Relaxed point defects in PtGe2 (Fm-3m)

Each is one defect in a periodic cell, named by the atoms that it adds and removes. Nearby atoms may have rearranged, and its site needn't be the most stable one. Unless it was free, the lattice is the bulk crystal's, which may come from another functional.

As in place of one Ge atom (AsGe31Pt16), relaxed in r2SCAN:
48
Lattice="-6.0163 6.0163 -6.0163 6.0163 6.0163 -6.0163 6.0163 -6.0163 -6.0163" pbc="T T T"
Ge 4.517 4.514 -16.537
Ge 7.526 1.507 -13.535
Ge 4.512 4.509 -13.529
Ge 1.509 7.523 -13.535
Pt 3.027 3.025 -12.044
Pt 9.014 3.016 -12.036
Pt 3.018 9.012 -12.035
Ge 7.526 -1.501 -10.526
As 1.509 1.507 -10.527
Ge 4.545 1.507 -10.527
Ge 7.526 1.507 -10.527
Ge 10.506 1.507 -10.527
Ge 1.509 4.543 -10.527
Ge 4.518 4.516 -10.521
Ge -1.499 7.523 -10.527
Ge 1.51 7.523 -10.527
Ge 1.509 10.503 -10.527
Pt 3.026 -0.01 -9.009
Pt 9.014 -0.002 -9.018
Pt -0.008 3.024 -9.009
Pt 6.037 3.016 -9.018
Pt 3.018 6.035 -9.018
Pt 0.001 9.011 -9.018
Ge 4.517 -4.504 -7.519
Ge 1.503 -1.502 -7.518
Ge 4.512 -1.495 -7.524
Ge 7.52 -1.5 -7.519
Ge -1.5 1.501 -7.518
Ge 1.509 1.507 -7.491
Ge 4.518 1.513 -7.518
Ge -4.501 4.514 -7.519
Ge -1.493 4.509 -7.524
Ge 1.515 4.516 -7.518
Ge 4.524 4.521 -7.512
Ge -1.498 7.517 -7.519
Pt 0.001 -0.001 -5.998
Pt 6.017 0.019 -6.019
Pt 3.018 3.016 -5.999
Pt 0.021 6.015 -6.019
Pt 6.008 6.006 -6.028
Ge 1.509 -1.501 -4.51
Ge 4.517 -1.5 -4.516
Ge -1.499 1.507 -4.51
Ge 1.51 1.507 -4.51
Ge -1.498 4.514 -4.516
Pt 3.018 -0.002 -3.022
Pt 0.001 3.015 -3.022
Ge 1.509 1.507 -1.53
